Relaxed structures from a DFT study of atomic Cl adsorbed on hydroxylated α-Al2O3(1-102), with 4.1 terminal OH and 4.1 bridging OH per nm²

They can include metastable forms and reference structures, such as a clean host or a free molecule. Learned potentials proposed many of the starting structures, and made any amorphous part.

A slab (Al60ClH20O100, net moment 1 μB), relaxed in r2SCAN+rVV10 with the first 65 atoms held:
181
Lattice="10.7983 0 0 0.6738 11.2722 0 0 0 30" pbc="T T F"
H 9.309 0.597 5
H 5.128 2.852 5.002
H 0.938 5.106 5
H 7.551 7.364 5.001
H 3.372 9.616 5.002
O 9.184 0.006 5.743
O 5 2.26 5.744
O 0.815 4.515 5.743
O 7.428 6.771 5.744
O 3.245 9.024 5.744
H 6.199 1.309 6.363
H 2.016 3.564 6.362
H 8.631 5.818 6.363
H 4.444 8.073 6.362
H 11.059 10.328 6.363
O 6.59 0.655 7.027
O 2.405 2.909 7.026
O 9.019 5.164 7.027
O 4.834 7.418 7.027
O 0.65 9.673 7.026
O 1.938 0.255 7.116
O 8.552 2.51 7.116
O 4.368 4.764 7.116
O 10.981 7.018 7.116
O 6.796 9.273 7.116
Al 8.48 0.653 7.254
Al 4.296 2.907 7.255
Al 10.91 5.162 7.255
Al 6.725 7.416 7.255
Al 2.541 9.671 7.255
Al 1.013 1.689 7.575
Al 7.627 3.944 7.575
Al 3.443 6.198 7.575
Al 10.056 8.452 7.575
Al 5.872 10.707 7.576
O 10.252 0.896 8.113
O 4.387 1.123 8.067
O 6.068 3.151 8.114
O 0.202 3.378 8.067
O 1.883 5.405 8.114
O 6.816 5.633 8.067
O 8.497 7.659 8.114
O 2.631 7.887 8.067
O 4.312 9.914 8.114
O 9.245 10.141 8.067
Al 2.867 0.288 8.807
Al 9.481 2.543 8.807
Al 5.297 4.797 8.807
Al 1.112 7.052 8.807
Al 7.726 9.306 8.807
Al 6.195 1.466 8.877
Al 2.01 3.721 8.877
Al 8.624 5.976 8.878
Al 4.439 8.23 8.877
Al 11.053 10.484 8.877
O 7.992 1.322 9.22
O 1.819 1.793 9.235
O 3.807 3.576 9.22
O 8.433 4.047 9.235
O 10.421 5.831 9.22
O 4.249 6.301 9.235
O 6.236 8.085 9.22
O 10.862 8.556 9.235
O 2.051 10.34 9.22
O 6.678 10.811 9.236
O 10.094 2.155 10.538
O 5.913 4.408 10.538
O 1.725 6.663 10.535
O 8.338 8.917 10.54
O 4.159 11.172 10.537
O 5.494 1.72 10.559
O 1.307 3.976 10.556
O 7.921 6.23 10.56
O 3.737 8.486 10.556
O 10.349 10.74 10.557
Al 8.585 0.924 10.902
Al 1.105 2.058 10.929
Al 4.406 3.177 10.9
Al 7.721 4.313 10.93
Al 11.015 5.432 10.9
Al 3.535 6.569 10.928
Al 6.835 7.694 10.904
Al 10.143 8.825 10.93
Al 2.647 9.944 10.901
Al 5.969 11.077 10.933
O 7.099 0.092 11.636
O 1.232 0.348 11.607
O 2.915 2.348 11.629
O 7.844 2.603 11.613
O 9.525 4.604 11.635
O 3.662 4.856 11.609
O 5.342 6.857 11.627
O 10.272 7.111 11.611
O 1.155 9.113 11.626
O 6.093 9.367 11.62
Al 3.047 0.636 12.308
Al 6.354 1.767 12.348
Al 9.65 2.888 12.312
Al 2.173 4.023 12.334
Al 5.468 5.146 12.307
Al 8.781 6.284 12.341
Al 1.281 7.404 12.303
Al 4.599 8.536 12.337
Al 7.896 9.657 12.339
Al 11.212 10.79 12.337
O 4.855 0.537 12.711
O 9.448 0.975 12.685
O 0.662 2.797 12.702
O 5.268 3.229 12.684
O 7.276 5.055 12.712
O 1.083 5.481 12.676
O 3.088 7.302 12.697
O 7.693 7.737 12.691
O 9.706 9.561 12.707
O 3.508 9.993 12.678
O 2.324 0.908 13.996
O 6.956 1.377 14.027
O 8.935 3.161 14.006
O 2.767 3.634 14.019
O 4.758 5.411 14.002
O 9.386 5.888 14.03
O 0.565 7.665 13.998
O 5.191 8.136 14.013
O 7.211 9.913 14.05
O 1.008 10.4 14.014
Al 8.745 1.215 14.368
Al 1.277 2.405 14.43
Al 4.563 3.481 14.361
Al 7.875 4.645 14.434
Al 0.399 5.735 14.351
Al 3.706 6.908 14.419
Al 6.995 8.023 14.378
Al 10.307 9.177 14.44
Al 2.799 10.258 14.352
Al 5.489 0.128 14.452
O 4.691 1.804 15.125
O 0.506 4.056 15.123
O 2.929 8.565 15.104
O 10.555 1.577 15.167
O 6.369 3.83 15.178
O 2.185 6.08 15.164
O 7.124 6.319 15.161
O 8.801 8.308 15.174
O 4.609 10.591 15.165
O 9.556 10.818 15.15
Al 3.136 1.007 15.654
Al 9.749 3.255 15.659
Al 5.552 5.518 15.668
Al 1.378 7.773 15.651
Al 8.032 10.014 15.847
Al 8.928 6.544 15.889
Al 6.452 2.042 15.992
Al 2.28 4.293 15.98
Al 4.657 8.812 15.952
Al 11.322 11.064 15.984
O 6.374 0.2 16.132
O 2.206 2.44 16.117
O 8.831 4.701 16.119
O 4.615 6.948 16.116
O 11.266 9.206 16.111
O 8.351 2.05 16.22
O 4.166 4.297 16.214
O 10.791 6.554 16.219
O 6.527 8.793 16.183
O 2.413 11.063 16.201
H 8.741 1.41 16.889
H 4.56 3.642 16.879
H 0.387 5.887 16.87
H 6.772 8.189 16.906
H 2.797 10.408 16.869
O 10.005 0.482 17.507
O 5.752 2.704 17.499
O 1.568 4.941 17.49
O 8.225 7.07 17.537
O 3.977 9.442 17.482
Cl 8.71 9.448 18.046
H 5.625 2.113 18.242
H 1.443 4.341 18.226
H 3.844 8.844 18.218
H 10.556 11.169 18.257
H 8.644 6.791 18.357
